Relaxed structures from a DFT study of Al at the Σ13 (510)[001] symmetric tilt grain boundary in bcc Mo

They can include metastable forms and reference structures, such as a clean host or a free molecule. Learned potentials proposed many of the starting structures, and made any amorphous part.

A periodic cell (AlMo125), relaxed in r2SCAN with the first 18 atoms held:
126
Lattice="4.7262 8.0329 0 -4.7262 8.0329 0 0 0 26.3832" pbc="T T T"
Mo -3.151 6.823 0
Mo 0 6.823 0
Mo 3.151 6.823 0
Mo -3.151 9.971 0
Mo 0 9.97 0
Mo 3.151 9.97 0
Mo 0 3.778 1.269
Mo -1.575 11.81 1.269
Mo 1.575 11.81 1.269
Mo 0 0.577 1.606
Mo -1.575 8.61 1.606
Mo 1.575 8.61 1.606
Mo 0 0.577 24.777
Mo -1.575 8.61 24.777
Mo 1.575 8.61 24.777
Mo 0 3.778 25.114
Mo -1.575 11.81 25.114
Mo 1.575 11.81 25.114
Mo -1.575 5.63 2.201
Mo 1.575 5.632 2.193
Mo -0.001 13.664 2.199
Mo -3.15 10.5 2.982
Mo 0 10.495 2.978
Mo 3.15 10.495 2.977
Mo -3.15 7.414 3.449
Mo 0 7.412 3.459
Mo 3.152 7.413 3.459
Mo 0.001 4.351 4.174
Mo -1.577 12.385 4.174
Mo 1.575 12.385 4.175
Mo 0.001 1.23 4.742
Mo -1.577 9.263 4.742
Mo 1.576 9.263 4.745
Mo -1.574 6.188 5.34
Mo 1.575 6.186 5.327
Mo -0.002 14.221 5.338
Mo -1.576 3.091 5.996
Mo 1.574 3.102 6.013
Mo -0.002 11.124 5.996
Mo -3.152 8.047 6.593
Mo -0.003 8.043 6.604
Mo 3.151 8.043 6.604
Mo 0 4.955 7.202
Mo -1.577 12.988 7.202
Mo 1.575 12.99 7.21
Mo -0.001 1.858 7.859
Mo -1.578 9.892 7.859
Mo 1.573 9.896 7.873
Mo 1.575 6.818 8.437
Mo 0.005 14.855 8.45
Mo -1.583 6.822 8.45
Mo -1.579 3.697 9.03
Mo -0.001 11.729 9.029
Mo 1.573 3.699 9.097
Mo -3.152 8.658 9.745
Mo -0.003 8.679 9.746
Mo 3.15 8.681 9.745
Mo -3.155 5.563 10.227
Mo -0.027 5.615 10.196
Mo 3.171 5.617 10.193
Mo -0.003 2.389 10.978
Mo -1.58 10.422 10.977
Mo 1.57 10.438 11.017
Mo 1.576 7.435 11.569
Mo -1.584 7.454 11.589
Mo 0.009 15.488 11.588
Al 1.574 4.337 11.842
Mo -1.548 4.229 11.938
Mo -0.042 12.265 11.936
Mo -3.149 6.075 13.187
Mo 0.007 6.096 13.18
Mo 3.148 6.1 13.18
Mo -3.15 9.202 13.176
Mo 0 9.251 13.216
Mo 3.153 9.253 13.215
Mo 1.583 4.209 14.402
Mo -1.578 4.249 14.46
Mo 0.02 12.281 14.459
Mo -1.575 7.445 14.79
Mo 1.58 7.436 14.785
Mo 0.011 15.477 14.791
Mo 0.008 2.393 15.378
Mo -1.569 10.426 15.376
Mo 1.582 10.419 15.38
Mo 0.019 5.543 16.147
Mo 3.142 5.543 16.145
Mo -3.146 5.567 16.168
Mo 0.005 8.636 16.638
Mo 3.154 8.636 16.639
Mo -3.146 8.651 16.646
Mo -1.571 3.676 17.357
Mo 1.58 3.676 17.351
Mo 0.004 11.709 17.357
Mo -1.57 6.801 17.926
Mo 1.579 6.796 17.921
Mo 0.002 14.834 17.926
Mo 0.004 1.841 18.516
Mo -1.571 9.874 18.516
Mo 1.579 9.873 18.516
Mo 0.003 4.939 19.172
Mo -1.572 12.972 19.171
Mo 1.579 12.972 19.177
Mo -3.147 8.023 19.782
Mo 0.004 8.024 19.782
Mo 3.154 8.024 19.782
Mo -1.572 3.078 20.389
Mo 1.579 3.076 20.389
Mo 0.004 11.111 20.389
Mo -1.571 6.176 21.049
Mo 1.58 6.175 21.047
Mo 0.003 14.208 21.049
Mo 0.003 1.218 21.639
Mo -1.572 9.251 21.639
Mo 1.579 9.251 21.638
Mo 0.002 4.342 22.209
Mo -1.573 12.375 22.208
Mo 1.578 12.375 22.208
Mo -3.149 7.408 22.925
Mo 0.002 7.407 22.926
Mo 3.152 7.407 22.926
Mo -3.149 10.491 23.405
Mo 0.002 10.491 23.405
Mo 3.153 10.49 23.404
Mo -1.574 5.629 24.187
Mo 1.577 5.628 24.186
Mo 0.001 13.662 24.186

A periodic cell (AlMo125), relaxed in r2SCAN with the first 18 atoms held:
126
Lattice="4.7262 8.0329 0 -4.7262 8.0329 0 0 0 26.3832" pbc="T T T"
Mo -3.151 6.823 0
Mo 0 6.823 0
Mo 3.151 6.823 0
Mo -3.151 9.971 0
Mo 0 9.97 0
Mo 3.151 9.97 0
Mo 0 3.778 1.269
Mo -1.575 11.81 1.269
Mo 1.575 11.81 1.269
Mo 0 0.577 1.606
Mo -1.575 8.61 1.606
Mo 1.575 8.61 1.606
Mo 0 0.577 24.777
Mo -1.575 8.61 24.777
Mo 1.575 8.61 24.777
Mo 0 3.778 25.114
Mo -1.575 11.81 25.114
Mo 1.575 11.81 25.114
Mo -1.575 5.629 2.2
Mo 1.575 5.629 2.2
Mo 0 13.662 2.2
Mo -3.152 10.492 2.982
Mo -0.001 10.492 2.982
Mo 3.151 10.493 2.981
Mo -3.151 7.409 3.461
Mo 0 7.408 3.458
Mo 3.15 7.409 3.462
Mo -0.001 4.345 4.182
Mo -1.577 12.378 4.176
Mo 1.574 12.377 4.175
Mo -0.001 1.222 4.742
Mo -1.576 9.255 4.749
Mo 1.575 9.255 4.749
Mo -1.576 6.179 5.34
Mo 1.572 6.179 5.34
Mo -0.002 14.212 5.338
Mo -1.576 3.083 6.003
Mo 1.57 3.083 6.003
Mo -0.003 11.114 6
Mo -3.152 8.03 6.609
Mo -0.003 8.028 6.602
Mo 3.146 8.03 6.609
Mo -0.003 4.952 7.233
Mo -1.58 12.976 7.21
Mo 1.574 12.976 7.209
Mo -0.004 1.851 7.863
Mo -1.579 9.879 7.873
Mo 1.571 9.879 7.872
Mo -1.574 6.802 8.46
Mo 1.567 6.802 8.46
Mo -0.004 14.838 8.462
Mo -1.582 3.684 9.042
Mo 1.573 3.684 9.043
Mo -0.004 11.718 9.035
Mo -0.005 8.647 9.742
Mo -3.157 8.655 9.749
Mo 3.149 8.656 9.749
Mo -3.16 5.566 10.219
Mo 3.149 5.567 10.219
Mo -0.005 5.571 10.297
Mo -0.008 2.377 11.006
Mo -1.582 10.43 10.998
Mo 1.566 10.43 10.997
Mo -1.592 7.464 11.579
Mo 1.588 7.464 11.578
Mo -0.002 15.477 11.594
Mo -1.588 4.23 11.944
Mo 1.568 4.23 11.942
Mo -0.012 12.276 11.929
Mo -3.141 6.078 13.192
Al 0.001 6.08 13.192
Mo 3.142 6.078 13.193
Mo -3.159 9.219 13.191
Mo 0 9.154 13.185
Mo 3.158 9.22 13.19
Mo -1.567 4.23 14.442
Mo 1.589 4.231 14.441
Mo 0.013 12.276 14.454
Mo -1.584 7.464 14.806
Mo 1.594 7.465 14.805
Mo 0.006 15.476 14.79
Mo 0.009 2.377 15.376
Mo -1.565 10.43 15.384
Mo 1.583 10.429 15.386
Mo 0.007 5.571 16.087
Mo -3.148 5.566 16.166
Mo 3.161 5.565 16.165
Mo 0.005 8.646 16.643
Mo -3.148 8.654 16.634
Mo 3.159 8.654 16.635
Mo -1.572 3.683 17.341
Mo 1.583 3.684 17.341
Mo 0.006 11.717 17.349
Mo -1.566 6.803 17.924
Mo 1.575 6.803 17.923
Mo 0.005 14.84 17.923
Mo 0.005 1.852 18.52
Mo -1.571 9.879 18.509
Mo 1.58 9.88 18.511
Mo 0.004 4.952 19.149
Mo -1.573 12.976 19.174
Mo 1.581 12.976 19.174
Mo -3.145 8.03 19.775
Mo 0.004 8.028 19.782
Mo 3.154 8.03 19.775
Mo -1.57 3.082 20.381
Mo 1.578 3.082 20.381
Mo 0.004 11.114 20.384
Mo -1.57 6.179 21.044
Mo 1.577 6.178 21.044
Mo 0.004 14.212 21.046
Mo 0.003 1.22 21.641
Mo -1.572 9.254 21.634
Mo 1.579 9.254 21.635
Mo 0.004 4.345 22.201
Mo -1.572 12.378 22.207
Mo 1.579 12.378 22.208
Mo -3.148 7.41 22.922
Mo 0.003 7.408 22.926
Mo 3.152 7.41 22.922
Mo -3.15 10.493 23.402
Mo 0.002 10.492 23.402
Mo 3.154 10.493 23.402
Mo -1.574 5.629 24.183
Mo 1.577 5.629 24.182
Mo 0.001 13.663 24.185

A periodic cell (AlMo125), relaxed in r2SCAN with the first 18 atoms held:
126
Lattice="4.7262 8.0329 0 -4.7262 8.0329 0 0 0 26.3832" pbc="T T T"
Mo -3.151 6.823 0
Mo 0 6.823 0
Mo 3.151 6.823 0
Mo -3.151 9.971 0
Mo 0 9.97 0
Mo 3.151 9.97 0
Mo 0 3.778 1.269
Mo -1.575 11.81 1.269
Mo 1.575 11.81 1.269
Mo 0 0.577 1.606
Mo -1.575 8.61 1.606
Mo 1.575 8.61 1.606
Mo 0 0.577 24.777
Mo -1.575 8.61 24.777
Mo 1.575 8.61 24.777
Mo 0 3.778 25.114
Mo -1.575 11.81 25.114
Mo 1.575 11.81 25.114
Mo -1.575 5.631 2.202
Mo 1.573 5.631 2.202
Mo -0.001 13.665 2.199
Mo -3.154 10.495 2.98
Mo -0.001 10.497 2.981
Mo 3.151 10.496 2.98
Mo -3.15 7.414 3.463
Mo -0.001 7.413 3.451
Mo 3.149 7.414 3.463
Mo -0.002 4.36 4.187
Mo -1.579 12.384 4.175
Mo 1.576 12.384 4.176
Mo -0.002 1.237 4.739
Mo -1.577 9.264 4.75
Mo 1.574 9.264 4.749
Mo -1.574 6.187 5.333
Mo 1.57 6.186 5.333
Mo -0.002 14.224 5.34
Mo -1.579 3.092 5.995
Mo 1.571 3.092 5.995
Mo -0.004 11.128 6
Mo -3.158 8.045 6.604
Mo -0.003 8.037 6.588
Mo 3.151 8.044 6.604
Mo -1.576 12.991 7.203
Mo 1.569 12.991 7.203
Mo -0.003 4.96 7.26
Mo -0.004 1.851 7.869
Mo -1.579 9.905 7.868
Mo 1.57 9.905 7.867
Mo -1.6 6.843 8.419
Mo 1.591 6.843 8.42
Mo -0.005 14.845 8.455
Mo -1.594 3.684 9.025
Mo 1.584 3.685 9.025
Mo -0.005 11.724 9.035
Mo -0.005 8.63 9.745
Mo -3.161 8.663 9.735
Mo 3.151 8.663 9.736
Mo -3.137 5.58 10.215
Mo 3.126 5.581 10.215
Al -0.007 5.656 10.216
Mo -0.008 2.41 10.982
Mo -1.583 10.437 11.012
Mo 1.567 10.436 11.012
Mo -1.596 7.481 11.595
Mo 1.592 7.479 11.595
Mo -0.002 15.505 11.59
Mo -1.58 4.232 11.917
Mo 1.557 4.23 11.916
Mo -0.014 12.286 11.928
Mo 0.001 6.064 13.122
Mo -3.152 6.093 13.184
Mo 3.155 6.093 13.184
Mo -3.147 9.241 13.191
Mo 0 9.236 13.208
Mo 3.147 9.239 13.193
Mo -1.573 4.234 14.434
Mo 1.6 4.233 14.432
Mo 0.014 12.278 14.449
Mo -1.563 7.431 14.79
Mo 1.576 7.432 14.791
Mo 0.007 15.482 14.795
Mo 0.01 2.398 15.384
Mo -1.562 10.418 15.385
Mo 1.583 10.418 15.386
Mo 0.008 5.565 16.14
Mo -3.142 5.561 16.155
Mo 3.157 5.561 16.154
Mo -3.144 8.645 16.636
Mo 0.006 8.642 16.638
Mo 3.156 8.645 16.636
Mo -1.568 3.68 17.351
Mo 1.581 3.68 17.351
Mo 0.007 11.709 17.355
Mo -1.569 6.8 17.924
Mo 1.58 6.8 17.924
Mo 0.006 14.835 17.925
Mo 0.005 1.844 18.518
Mo -1.57 9.875 18.515
Mo 1.58 9.875 18.515
Mo 0.005 4.942 19.169
Mo -1.571 12.973 19.172
Mo 1.581 12.973 19.173
Mo -3.146 8.026 19.78
Mo 0.005 8.026 19.781
Mo 3.155 8.026 19.779
Mo -1.57 3.078 20.387
Mo 1.58 3.078 20.387
Mo 0.005 11.112 20.388
Mo -1.57 6.176 21.047
Mo 1.58 6.176 21.046
Mo 0.005 14.209 21.048
Mo 0.004 1.219 21.639
Mo -1.571 9.252 21.638
Mo 1.58 9.252 21.638
Mo 0.004 4.343 22.206
Mo -1.572 12.376 22.208
Mo 1.579 12.376 22.208
Mo -3.148 7.408 22.925
Mo 0.003 7.408 22.925
Mo 3.153 7.408 22.924
Mo -3.149 10.491 23.405
Mo 0.003 10.491 23.404
Mo 3.154 10.491 23.405
Mo -1.574 5.629 24.185
Mo 1.577 5.629 24.185
Mo 0.001 13.662 24.186

A periodic cell (AlMo125), relaxed in r2SCAN with the first 18 atoms held:
126
Lattice="4.7262 8.0329 0 -4.7262 8.0329 0 0 0 26.3832" pbc="T T T"
Mo -3.151 6.823 0
Mo 0 6.823 0
Mo 3.151 6.823 0
Mo -3.151 9.971 0
Mo 0 9.97 0
Mo 3.151 9.97 0
Mo 0 3.778 1.269
Mo -1.575 11.81 1.269
Mo 1.575 11.81 1.269
Mo 0 0.577 1.606
Mo -1.575 8.61 1.606
Mo 1.575 8.61 1.606
Mo 0 0.577 24.777
Mo -1.575 8.61 24.777
Mo 1.575 8.61 24.777
Mo 0 3.778 25.114
Mo -1.575 11.81 25.114
Mo 1.575 11.81 25.114
Mo -1.576 5.631 2.189
Mo 1.574 5.63 2.191
Mo -0.001 13.663 2.191
Mo -3.152 10.493 2.973
Mo -0.001 10.493 2.976
Mo 3.15 10.493 2.976
Mo -0.001 7.409 3.45
Mo 3.149 7.409 3.45
Mo -3.152 7.409 3.452
Mo -0.002 4.348 4.167
Mo -1.576 12.381 4.168
Mo 1.574 12.38 4.165
Mo -0.002 1.224 4.735
Mo -1.577 9.257 4.735
Mo 1.574 9.257 4.737
Mo -1.578 6.182 5.324
Mo 1.574 6.183 5.327
Mo -0.002 14.215 5.325
Mo -1.578 3.088 5.99
Mo 1.572 3.086 5.98
Mo -0.003 11.12 5.989
Mo -3.154 8.036 6.593
Mo -0.003 8.033 6.587
Mo 3.147 8.033 6.587
Mo -0.004 4.951 7.199
Mo -1.579 12.984 7.199
Mo 1.572 12.984 7.194
Mo -0.006 1.853 7.842
Mo -1.578 9.886 7.841
Mo 1.571 9.887 7.859
Mo -1.577 6.805 8.437
Mo 1.571 6.811 8.45
Mo -0.006 14.838 8.438
Mo -1.58 3.689 9.025
Mo 1.571 3.684 9.005
Mo -0.004 11.722 9.023
Mo -3.155 8.644 9.719
Mo -0.001 8.658 9.719
Mo 3.142 8.658 9.719
Mo -3.157 5.565 10.21
Mo -0.004 5.577 10.216
Mo 3.142 5.577 10.215
Mo -0.018 2.405 10.945
Mo -1.574 10.44 10.944
Mo 1.567 10.428 11
Mo -1.557 7.457 11.559
Mo 1.574 7.462 11.597
Mo -0.02 15.489 11.56
Mo -1.597 4.249 11.935
Mo 1.562 4.254 11.912
Mo -0.005 12.281 11.932
Mo -0.001 6.078 13.192
Mo 3.158 6.077 13.192
Mo -3.149 6.152 13.192
Mo -0.044 9.221 13.19
Mo 3.197 9.218 13.193
Al -3.148 9.323 13.191
Mo -1.567 4.249 14.452
Mo 1.591 4.255 14.474
Mo 0.023 12.283 14.452
Mo -1.549 7.457 14.824
Mo 1.583 7.463 14.787
Mo -0.012 15.489 14.824
Mo 0.001 2.405 15.438
Mo -1.555 10.439 15.439
Mo 1.587 10.428 15.384
Mo -3.142 5.564 16.173
Mo 0.011 5.577 16.169
Mo 3.157 5.577 16.169
Mo -3.143 8.643 16.664
Mo 0.011 8.657 16.664
Mo 3.154 8.658 16.664
Mo -1.567 3.69 17.361
Mo 1.583 3.684 17.38
Mo 0.008 11.721 17.362
Mo -1.567 6.807 17.947
Mo 1.582 6.813 17.935
Mo 0.004 14.84 17.947
Mo 0.005 1.854 18.541
Mo -1.567 9.886 18.543
Mo 1.582 9.888 18.525
Mo 0.006 4.951 19.184
Mo -1.569 12.984 19.184
Mo 1.581 12.985 19.189
Mo -3.145 8.036 19.791
Mo 0.006 8.033 19.797
Mo 3.156 8.033 19.797
Mo -1.569 3.088 20.395
Mo 1.581 3.086 20.404
Mo 0.006 11.12 20.395
Mo -1.57 6.181 21.06
Mo 1.581 6.182 21.057
Mo 0.006 14.214 21.059
Mo 0.004 1.222 21.648
Mo -1.57 9.255 21.648
Mo 1.58 9.255 21.646
Mo 0.004 4.348 22.216
Mo -1.571 12.381 22.215
Mo 1.58 12.381 22.218
Mo -3.148 7.41 22.932
Mo 0.003 7.41 22.934
Mo 3.154 7.41 22.934
Mo -3.148 10.493 23.411
Mo 0.003 10.493 23.407
Mo 3.154 10.494 23.408
Mo -1.574 5.631 24.195
Mo 1.577 5.63 24.193
Mo 0.001 13.663 24.194

A periodic cell (AlMo125), relaxed in r2SCAN with the first 18 atoms held:
126
Lattice="4.7262 8.0329 0 -4.7262 8.0329 0 0 0 26.3832" pbc="T T T"
Mo -3.151 6.823 0
Mo 0 6.823 0
Mo 3.151 6.823 0
Mo -3.151 9.971 0
Mo 0 9.97 0
Mo 3.151 9.97 0
Mo 0 3.778 1.269
Mo -1.575 11.81 1.269
Mo 1.575 11.81 1.269
Mo 0 0.577 1.606
Mo -1.575 8.61 1.606
Mo 1.575 8.61 1.606
Mo 0 0.577 24.777
Mo -1.575 8.61 24.777
Mo 1.575 8.61 24.777
Mo 0 3.778 25.114
Mo -1.575 11.81 25.114
Mo 1.575 11.81 25.114
Mo -1.576 5.63 2.194
Mo 1.575 5.628 2.198
Mo 0.001 13.663 2.195
Mo -3.151 10.491 2.971
Mo -0.003 10.491 2.981
Mo 3.153 10.491 2.981
Mo -3.151 7.413 3.463
Mo -0.001 7.406 3.453
Mo 3.151 7.406 3.453
Mo -0.002 4.343 4.176
Mo -1.576 12.376 4.175
Mo 1.574 12.382 4.165
Mo -0.001 1.218 4.736
Mo -1.576 9.251 4.737
Mo 1.575 9.257 4.746
Mo -1.576 6.174 5.326
Mo 1.573 6.178 5.337
Mo -0.004 14.207 5.326
Mo -1.581 3.082 5.996
Mo 1.573 3.077 5.982
Mo 0 11.115 5.996
Mo -3.153 8.03 6.624
Mo 0.004 8.03 6.591
Mo 3.141 8.03 6.59
Mo 0 4.95 7.203
Mo -1.581 12.983 7.204
Mo 1.573 12.968 7.2
Mo -0.026 1.864 7.833
Mo -1.558 9.897 7.834
Mo 1.571 9.877 7.866
Mo -1.551 6.788 8.426
Mo -0.03 14.821 8.426
Mo 1.572 6.794 8.456
Mo 1.571 3.631 9.036
Mo -1.584 3.686 9.029
Mo -0.001 11.719 9.03
Al -3.155 8.642 9.694
Mo -0.033 8.655 9.74
Mo 3.176 8.655 9.739
Mo -3.157 5.64 10.207
Mo -0.001 5.564 10.218
Mo 3.14 5.565 10.217
Mo -0.023 2.409 11.029
Mo -1.571 10.442 11.031
Mo 1.567 10.446 10.982
Mo -1.559 7.457 11.61
Mo 1.575 7.464 11.578
Mo -0.017 15.489 11.61
Mo -1.599 4.255 11.921
Mo 1.563 4.251 11.933
Mo -0.001 12.286 11.922
Mo -3.149 6.122 13.2
Mo 0.004 6.107 13.186
Mo 3.151 6.108 13.186
Mo -0.003 9.263 13.185
Mo 3.156 9.263 13.183
Mo -3.151 9.265 13.252
Mo -1.562 4.257 14.446
Mo 0.015 12.291 14.448
Mo 1.59 4.268 14.468
Mo -1.568 7.459 14.807
Mo 1.583 7.467 14.795
Mo 0.007 15.491 14.808
Mo 0.014 2.41 15.384
Mo -1.568 10.443 15.385
Mo 1.586 10.444 15.388
Mo -3.143 5.575 16.17
Mo 0.007 5.578 16.166
Mo 3.16 5.578 16.166
Mo -3.145 8.66 16.647
Mo 0.007 8.661 16.648
Mo 3.157 8.661 16.649
Mo -1.569 3.691 17.36
Mo 1.582 3.691 17.366
Mo 0.007 11.724 17.36
Mo -1.569 6.814 17.934
Mo 1.581 6.815 17.931
Mo 0.006 14.847 17.934
Mo 0.005 1.856 18.522
Mo -1.569 9.888 18.522
Mo 1.581 9.888 18.522
Mo 0.005 4.952 19.181
Mo -1.57 12.985 19.181
Mo 1.58 12.983 19.18
Mo -3.145 8.035 19.788
Mo 0.006 8.036 19.789
Mo 3.156 8.036 19.789
Mo -1.569 3.087 20.393
Mo 1.581 3.086 20.395
Mo 0.005 11.12 20.394
Mo -1.571 6.183 21.054
Mo 1.58 6.183 21.052
Mo 0.005 14.216 21.053
Mo 0.004 1.224 21.642
Mo -1.571 9.257 21.642
Mo 1.579 9.258 21.642
Mo 0.004 4.348 22.212
Mo -1.571 12.381 22.212
Mo 1.58 12.382 22.213
Mo -3.148 7.411 22.929
Mo 0.003 7.411 22.929
Mo 3.153 7.411 22.93
Mo -3.148 10.494 23.407
Mo 0.002 10.494 23.407
Mo 3.154 10.494 23.407
Mo -1.574 5.631 24.19
Mo 1.577 5.63 24.188
Mo 0.001 13.664 24.189

A periodic cell (AlMo125), relaxed in r2SCAN with the first 18 atoms held:
126
Lattice="4.7262 8.0329 0 -4.7262 8.0329 0 0 0 26.3832" pbc="T T T"
Mo -3.151 6.823 0
Mo 0 6.823 0
Mo 3.151 6.823 0
Mo -3.151 9.971 0
Mo 0 9.97 0
Mo 3.151 9.97 0
Mo 0 3.778 1.269
Mo -1.575 11.81 1.269
Mo 1.575 11.81 1.269
Mo 0 0.577 1.606
Mo -1.575 8.61 1.606
Mo 1.575 8.61 1.606
Mo 0 0.577 24.777
Mo -1.575 8.61 24.777
Mo 1.575 8.61 24.777
Mo 0 3.778 25.114
Mo -1.575 11.81 25.114
Mo 1.575 11.81 25.114
Mo -1.576 5.63 2.195
Mo 1.575 5.629 2.197
Mo -0.001 13.663 2.193
Mo -3.153 10.493 2.978
Mo -0.001 10.493 2.978
Mo 3.15 10.494 2.978
Mo -3.152 7.41 3.455
Mo -0.001 7.41 3.458
Mo 3.151 7.411 3.455
Mo -0.001 4.347 4.171
Mo -1.577 12.38 4.174
Mo 1.576 12.38 4.174
Mo -0.001 1.23 4.748
Mo -1.577 9.257 4.74
Mo 1.575 9.258 4.74
Mo -1.577 6.182 5.336
Mo 1.574 6.183 5.336
Mo -0.002 14.217 5.33
Mo -1.578 3.087 5.99
Mo 1.574 3.087 5.989
Mo -0.002 11.119 5.998
Mo -3.155 8.03 6.588
Mo -0.002 8.035 6.599
Mo 3.15 8.03 6.588
Mo -0.002 4.948 7.199
Mo -1.576 12.979 7.203
Mo 1.572 12.98 7.204
Mo -0.003 1.857 7.88
Mo -1.577 9.888 7.859
Mo 1.57 9.889 7.86
Mo -1.576 6.817 8.449
Mo 1.57 6.817 8.449
Mo -0.003 14.834 8.448
Mo -1.587 3.695 9.021
Mo 1.579 3.696 9.022
Mo -0.004 11.72 9.03
Mo -3.133 8.629 9.698
Mo 3.127 8.629 9.699
Mo -0.003 8.667 9.747
Mo -3.158 5.572 10.224
Mo -0.005 5.586 10.204
Mo 3.147 5.572 10.224
Al -0.007 2.303 11.028
Mo -1.625 10.448 11.003
Mo 1.61 10.447 11.003
Mo -1.572 7.466 11.585
Mo 1.571 7.466 11.586
Mo 0 15.54 11.586
Mo -1.568 4.288 11.915
Mo 1.546 4.286 11.918
Mo -0.011 12.278 11.922
Mo -3.155 6.099 13.191
Mo 0.003 6.104 13.187
Mo 3.16 6.098 13.19
Mo 0 9.248 13.211
Mo -3.14 9.238 13.263
Mo 3.14 9.236 13.261
Mo -1.573 4.257 14.439
Mo 1.601 4.257 14.44
Mo 0.013 12.296 14.453
Mo -1.567 7.457 14.795
Mo 1.582 7.456 14.796
Mo 0.007 15.488 14.815
Mo 0.011 2.406 15.384
Mo -1.562 10.437 15.385
Mo 1.583 10.436 15.384
Mo -3.143 5.573 16.166
Mo 0.008 5.566 16.162
Mo 3.159 5.573 16.166
Mo -3.144 8.656 16.648
Mo 0.007 8.654 16.644
Mo 3.158 8.657 16.647
Mo -1.568 3.687 17.353
Mo 1.581 3.687 17.354
Mo 0.007 11.718 17.362
Mo -1.569 6.809 17.931
Mo 1.581 6.808 17.931
Mo 0.006 14.842 17.935
Mo 0.006 1.852 18.521
Mo -1.569 9.884 18.523
Mo 1.582 9.884 18.522
Mo 0.006 4.946 19.179
Mo -1.57 12.98 19.179
Mo 1.581 12.98 19.179
Mo -3.145 8.032 19.787
Mo 0.005 8.031 19.787
Mo 3.155 8.033 19.787
Mo -1.57 3.085 20.391
Mo 1.581 3.084 20.391
Mo 0.005 11.116 20.393
Mo -1.57 6.181 21.052
Mo 1.58 6.181 21.052
Mo 0.005 14.214 21.054
Mo 0.004 1.223 21.642
Mo -1.571 9.255 21.642
Mo 1.58 9.255 21.642
Mo 0.004 4.346 22.212
Mo -1.572 12.379 22.21
Mo 1.579 12.38 22.21
Mo -3.148 7.41 22.929
Mo 0.003 7.409 22.928
Mo 3.154 7.41 22.929
Mo -3.148 10.492 23.406
Mo 0.003 10.493 23.406
Mo 3.153 10.493 23.406
Mo -1.574 5.63 24.189
Mo 1.577 5.63 24.189
Mo 0.002 13.663 24.19

A slab (AlMo125), relaxed in r2SCAN with the first 18 atoms held:
126
Lattice="4.7262 8.0329 0 -4.7262 8.0329 0 0 0 38.15" pbc="T T F"
Mo -0.001 0.581 16.855
Mo -1.576 8.614 16.855
Mo 1.574 8.614 16.855
Mo -0.001 3.778 17.191
Mo -1.576 11.811 17.191
Mo 1.574 11.811 17.191
Mo -3.152 6.834 18.464
Mo -0.001 6.834 18.464
Mo 3.15 6.834 18.464
Mo -3.152 9.975 18.459
Mo -0.001 9.975 18.459
Mo 3.15 9.975 18.459
Mo -0.001 3.777 19.731
Mo -1.576 11.81 19.731
Mo 1.574 11.81 19.731
Mo -0.001 0.579 20.065
Mo -1.576 8.612 20.065
Mo 1.574 8.612 20.065
Mo -1.576 4.218 6.505
Mo 1.575 4.22 6.505
Mo -0.001 12.251 6.505
Mo -1.575 7.397 7.108
Mo 1.575 7.393 7.107
Mo -0.002 15.429 7.108
Mo -0.001 2.527 7.527
Mo -1.576 10.56 7.527
Mo 1.575 10.56 7.526
Mo -3.152 5.578 8.118
Mo -0.001 5.578 8.118
Mo 3.15 5.578 8.119
Mo -3.152 8.632 8.733
Mo -0.001 8.633 8.733
Mo 3.15 8.633 8.733
Mo -1.576 3.69 9.406
Mo 1.574 3.69 9.406
Mo -0.001 11.723 9.406
Mo -1.576 6.794 10.054
Mo 1.574 6.794 10.054
Mo -0.001 14.827 10.054
Mo -0.001 1.839 10.616
Mo -1.576 9.872 10.616
Mo 1.574 9.872 10.616
Mo -0.001 4.946 11.225
Mo -1.576 12.979 11.225
Mo 1.574 12.979 11.225
Mo -3.152 8.028 11.87
Mo -0.001 8.028 11.87
Mo 3.15 8.028 11.87
Mo -1.576 3.087 12.463
Mo 1.574 3.087 12.464
Mo -0.001 11.12 12.463
Mo -1.576 6.18 13.14
Mo 1.574 6.18 13.14
Mo -0.001 14.213 13.14
Mo -0.001 1.227 13.719
Mo -1.576 9.26 13.719
Mo 1.574 9.26 13.719
Mo -0.001 4.349 14.279
Mo -1.576 12.382 14.279
Mo 1.574 12.382 14.279
Mo -3.152 7.411 15.007
Mo -0.001 7.412 15.007
Mo 3.15 7.412 15.007
Mo -3.152 10.495 15.479
Mo -0.001 10.495 15.478
Mo 3.15 10.495 15.478
Mo -1.576 5.632 16.27
Mo 1.574 5.632 16.269
Mo -0.001 13.665 16.269
Mo -1.576 5.63 20.656
Mo 1.574 5.63 20.657
Mo -0.001 13.664 20.656
Mo -3.152 10.497 21.432
Mo -0.002 10.498 21.439
Mo 3.151 10.498 21.439
Mo -3.152 7.412 21.914
Mo -0.001 7.411 21.909
Mo 3.15 7.411 21.908
Mo -0.001 4.351 22.643
Mo -1.576 12.383 22.643
Mo 1.575 12.383 22.634
Mo 0 1.227 23.197
Mo -1.578 9.26 23.197
Mo 1.574 9.26 23.196
Mo -1.577 6.185 23.793
Mo 1.575 6.187 23.795
Mo 0 14.218 23.793
Mo -1.574 3.096 24.467
Mo 1.575 3.096 24.453
Mo -0.003 11.129 24.467
Mo -0.002 8.03 25.035
Mo 3.151 8.03 25.035
Mo -3.152 8.039 25.061
Mo -0.001 4.95 25.686
Mo -1.576 12.983 25.686
Mo 1.575 12.989 25.669
Mo -0.002 1.854 26.293
Mo -1.575 9.887 26.293
Mo 1.574 9.891 26.301
Mo -1.576 6.8 26.906
Mo 1.575 6.806 26.919
Mo -0.001 14.833 26.906
Mo -1.584 3.704 27.538
Mo 1.575 3.698 27.532
Mo 0.007 11.737 27.538
Mo 0 8.652 28.113
Mo 3.148 8.652 28.113
Mo -3.152 8.657 28.172
Mo -3.152 5.537 28.736
Mo 0.005 5.551 28.742
Mo 3.144 5.551 28.742
Mo -0.025 2.474 29.4
Mo -1.552 10.507 29.4
Mo 1.575 10.477 29.456
Mo -1.561 7.418 30.008
Mo -0.017 15.451 30.008
Mo 1.575 7.417 30.056
Mo -1.589 4.389 30.621
Mo 0.012 12.422 30.621
Mo 1.575 4.341 30.65
Mo -0.079 9.285 31.05
Mo 3.228 9.286 31.049
Al -3.152 9.278 31.197
Mo 0.026 6.041 31.633
Mo 3.123 6.041 31.633
Mo -3.152 6.174 31.612
